Relaxed point defects in Sn3O4 (P21/c)

Each is one defect in a periodic cell, named by the atoms that it adds and removes. Nearby atoms may have rearranged, and its site needn't be the most stable one. Unless it was free, the lattice is the bulk crystal's, which may come from another functional.

One interstitial Ca atom (CaO32Sn24, charge +2), loosely relaxed in r2SCAN+rVV10:
57
Lattice="0 -9.6865 0 7.6651 -4.8433 5.7166 -8.6182 -4.8433 5.745" pbc="T T T"
Sn 0.036 -9.685 0.041
O 0.769 -8.219 1.274
O 0.649 -3.33 1.345
O -0.892 -5.843 1.518
O -0.903 -10.589 1.642
O -2.112 -3.411 2.674
O -2.132 -8.111 2.809
Sn -0.223 -7.268 2.831
O 1.631 -11.23 2.941
O 1.657 -6.36 2.878
Sn -0.309 -12.041 2.958
Sn -3.682 -12.64 3.87
Sn -5.85 -4.973 4.044
Sn 2.291 -4.764 4.042
Sn -5.731 -9.614 4.106
Sn 2.339 -9.64 4.053
O 0.47 -8.683 4.13
O 0.376 -3.866 4.17
O -1.159 -6.354 4.421
O -1.204 -11.093 4.538
Sn 5.085 -7.257 4.497
Sn -3.069 -7.239 4.475
Sn 5.213 -11.974 4.69
O -2.629 -13.936 5.552
O 5.805 -8.876 5.566
O 5.822 -13.662 5.7
Sn -0.454 -9.545 5.732
Sn -0.567 -4.883 5.681
O -6.632 -10.46 5.815
O 1.423 -10.447 5.78
Sn -8.539 -9.633 5.782
O -2.378 -8.731 5.765
O -6.693 -5.759 5.756
O 1.384 -5.617 5.767
Ca -2.417 -11.863 6.286
Sn 1.916 -12.2 6.725
O -0.143 -12.867 6.864
Sn 2.106 -7.161 6.902
Sn -6.013 -12.057 6.959
O 0.246 -8.097 7.005
Sn -6.077 -7.295 7.034
Sn 4.881 -9.839 7.184
O -1.34 -15.431 7.363
Sn 4.868 -14.536 7.386
Sn -3.282 -14.722 7.515
O -1.301 -10.388 7.506
Sn -3.326 -9.371 7.543
O -2.605 -12.871 8.429
O 1.249 -11.353 8.581
O -2.59 -7.889 8.641
Sn -0.62 -16.903 8.651
O 1.246 -16.033 8.66
Sn -0.665 -12.047 8.718
O 0.025 -13.559 9.881
O 0.008 -8.79 9.857
O -1.482 -15.991 10.259
O -1.627 -11.184 10.272

One interstitial Ca atom (CaO32Sn24), loosely relaxed in r2SCAN+rVV10:
57
Lattice="0 -9.6865 0 7.6651 -4.8433 5.7166 -8.6182 -4.8433 5.745" pbc="T T T"
Sn 0.051 -9.72 0.042
Sn 0.042 -4.798 0.05
O 0.764 -8.199 1.249
O 0.628 -3.344 1.358
O -0.903 -5.818 1.568
O -0.867 -10.599 1.656
O -2.144 -3.33 2.734
O -2.119 -8.1 2.826
Sn -0.2 -7.28 2.83
O 1.676 -6.392 2.918
Sn -0.327 -12.106 2.982
O 1.623 -11.297 2.986
Sn -4.205 -12.13 3.274
Sn 2.378 -9.635 4.012
O 0.458 -8.756 4.081
Sn -5.713 -4.947 4.15
Sn 2.315 -4.789 4.08
Sn -5.771 -9.508 4.193
O 0.396 -3.934 4.197
Sn 5.088 -7.288 4.4
O -1.152 -11.1 4.533
Sn -3.002 -7.174 4.516
O -1.051 -6.416 4.477
Sn 5.244 -12.025 4.634
O 5.785 -8.863 5.577
O -2.459 -14.15 5.745
O 5.831 -13.679 5.737
Sn -0.426 -9.615 5.72
O 1.465 -10.512 5.755
O -2.315 -8.694 5.772
O -6.695 -5.796 5.811
O 1.501 -5.68 5.821
Sn -0.446 -4.955 5.781
O -6.646 -10.392 5.913
Ca -2.606 -12.011 5.953
Sn 2.254 -7.577 6.39
Sn 2.036 -12.16 6.839
O 0.058 -12.951 6.926
Sn -5.989 -12.057 6.967
O 0.351 -8.22 7.039
Sn -6.088 -7.33 7.081
O -1.379 -10.556 7.343
Sn 4.877 -9.741 7.301
Sn 4.916 -14.546 7.433
O -1.178 -15.523 7.474
Sn -3.258 -9.44 7.504
Sn -3.134 -14.828 7.591
O -2.563 -12.906 8.37
Sn -0.662 -12.047 8.645
O 1.241 -11.265 8.61
Sn -0.463 -16.958 8.707
O -2.44 -8.05 8.686
O 1.289 -15.986 8.854
O -0.04 -13.509 9.92
O 0.079 -8.831 9.91
O -1.644 -11.143 10.19
O -1.459 -16.032 10.286

One interstitial Ca atom (CaO32Sn24, charge -2), loosely relaxed in r2SCAN+rVV10:
57
Lattice="0 -9.6865 0 7.6651 -4.8433 5.7166 -8.6182 -4.8433 5.745" pbc="T T T"
Sn 0.03 -4.78 0.052
O 0.825 -8.223 1.293
O 0.623 -3.337 1.369
O -0.926 -5.839 1.536
O -0.907 -10.6 1.63
O -2.181 -8.149 2.795
Sn -0.246 -7.313 2.805
O -2.143 -3.345 2.792
O 1.64 -6.372 2.93
Sn -0.344 -12.084 2.977
O 1.585 -11.244 3
Sn -4.206 -11.949 3.335
Sn 2.372 -9.594 4.039
O 0.445 -8.735 4.103
Sn -5.567 -5 4.096
Sn 2.343 -4.814 4.141
Sn -5.752 -9.439 4.204
O 0.417 -3.923 4.204
Sn 5.071 -7.255 4.401
O -1.128 -6.395 4.4
Sn -3.073 -7.24 4.527
Sn 5.271 -12.029 4.605
O -1.111 -11.129 4.574
O 5.769 -8.829 5.605
O -2.514 -14.196 5.75
O 6.012 -13.575 5.707
Sn -0.401 -9.628 5.747
Sn -0.491 -4.987 5.733
O 1.472 -10.506 5.762
O -2.233 -8.714 5.771
O -6.649 -5.823 5.836
O 1.432 -5.735 5.819
Sn -8.493 -4.892 5.792
O -6.652 -10.374 5.917
Ca -2.579 -12.052 5.965
Sn 2.308 -7.55 6.476
Sn 1.967 -12.218 6.795
O -0.054 -12.963 6.876
Sn -5.96 -12.012 6.995
O 0.406 -8.247 7.073
Sn -6.075 -7.326 7.138
Sn 4.819 -14.549 7.248
O -1.174 -15.581 7.436
O -1.399 -10.565 7.359
Sn 4.853 -9.727 7.354
Sn -3.275 -9.419 7.454
Sn -3.127 -14.892 7.604
O -2.571 -12.942 8.379
Sn -0.686 -12.053 8.644
O 1.199 -11.307 8.554
Sn -0.424 -16.975 8.724
O -2.408 -8.068 8.665
O 1.26 -15.897 8.856
O -0.06 -13.49 9.935
O 0.172 -8.835 9.922
O -1.458 -15.982 10.242
O -1.641 -11.142 10.199

One interstitial Ca atom (CaO32Sn24, charge -1, atomic moments summing to 0.6 μB), loosely relaxed in r2SCAN+rVV10:
57
Lattice="0 -9.6865 0 7.6651 -4.8433 5.7166 -8.6182 -4.8433 5.745" pbc="T T T"
Sn 0.036 -4.791 0.055
O 0.775 -8.202 1.257
O 0.618 -3.345 1.37
O -0.911 -10.596 1.636
O -0.909 -5.821 1.565
O -2.135 -8.126 2.816
Sn -0.219 -7.296 2.822
O -2.153 -3.327 2.764
O 1.664 -6.393 2.914
Sn -0.347 -12.09 2.975
O 1.606 -11.285 2.998
Sn -4.232 -12.021 3.345
Sn 2.376 -9.615 4.022
O 0.453 -8.756 4.082
Sn 2.311 -4.8 4.09
Sn -5.772 -9.467 4.199
Sn -5.626 -5 4.168
O 0.391 -3.938 4.188
Sn 5.088 -7.28 4.398
Sn -3.011 -7.23 4.532
O -1.069 -6.423 4.46
Sn 5.262 -12.013 4.613
O -1.116 -11.112 4.559
O 5.778 -8.85 5.594
O -2.462 -14.157 5.742
O 5.911 -13.623 5.692
Sn -0.404 -9.62 5.734
O 1.472 -10.508 5.753
O -2.283 -8.738 5.784
O -6.718 -5.814 5.848
O 1.486 -5.704 5.808
Sn -0.454 -4.969 5.766
Sn -8.55 -4.88 5.78
Ca -2.625 -12.008 5.93
O -6.645 -10.376 5.919
Sn 2.291 -7.568 6.424
Sn 2.024 -12.172 6.824
O 0.044 -12.979 6.921
Sn -5.992 -12.052 6.959
O 0.378 -8.224 7.046
Sn -6.096 -7.325 7.103
Sn 4.844 -14.524 7.331
O -1.377 -10.569 7.347
Sn 4.873 -9.723 7.339
O -1.183 -15.559 7.454
Sn -3.253 -9.449 7.509
Sn -3.131 -14.845 7.572
O -2.561 -12.925 8.37
Sn -0.667 -12.054 8.637
O 1.22 -11.274 8.575
Sn -0.44 -16.972 8.715
O -2.418 -8.055 8.675
O 1.262 -15.923 8.857
O -0.057 -13.494 9.935
O 0.133 -8.834 9.917
O -1.645 -11.143 10.182
O -1.451 -16.011 10.271

One interstitial Ca atom (CaO32Sn24, charge +1, atomic moments summing to 0.6 μB), loosely relaxed in r2SCAN+rVV10:
57
Lattice="0 -9.6865 0 7.6651 -4.8433 5.7166 -8.6182 -4.8433 5.745" pbc="T T T"
Sn 0.049 -9.693 0.051
O 0.777 -8.217 1.288
O 0.66 -3.347 1.368
O -0.907 -5.839 1.515
O -0.891 -10.599 1.642
O -2.112 -3.378 2.726
O -2.12 -8.119 2.824
Sn -0.217 -7.261 2.828
O 1.641 -6.326 2.869
Sn -0.314 -12.058 2.973
O 1.621 -11.219 2.953
Sn -3.916 -12.283 3.487
Sn -5.776 -9.59 4.074
Sn 2.35 -9.628 4.075
O 0.476 -8.666 4.148
Sn -5.76 -4.93 4.103
Sn 2.277 -4.751 4.061
O 0.374 -3.856 4.206
O -1.136 -6.349 4.416
O -1.215 -11.069 4.518
Sn 5.068 -7.252 4.455
Sn -3.056 -7.187 4.472
Sn 5.207 -11.994 4.668
O 5.799 -8.837 5.584
O -2.574 -14.099 5.721
O 5.838 -13.647 5.736
Sn -0.478 -9.573 5.719
Sn -0.555 -4.906 5.73
O -6.658 -10.468 5.786
O 1.404 -10.482 5.763
Sn -8.558 -9.624 5.78
O -2.364 -8.666 5.769
O -6.695 -5.773 5.776
O 1.39 -5.609 5.785
Ca -2.506 -11.979 6.139
Sn 2.102 -7.29 6.743
Sn 1.938 -12.176 6.787
O -0.092 -12.881 6.889
Sn -5.995 -12.042 6.965
O 0.258 -8.195 7.049
Sn -6.074 -7.285 7.06
Sn 4.879 -9.782 7.239
O -1.263 -15.498 7.431
Sn 4.891 -14.531 7.398
O -1.382 -10.461 7.416
Sn -3.322 -9.404 7.498
Sn -3.207 -14.784 7.603
O -2.592 -12.877 8.42
O 1.267 -16.041 8.618
O 1.223 -11.271 8.594
Sn -0.576 -16.945 8.689
Sn -0.682 -12.015 8.687
O -2.539 -8.001 8.686
O -0.009 -13.522 9.887
O 0.046 -8.787 9.907
O -1.502 -15.981 10.25
O -1.647 -11.143 10.24
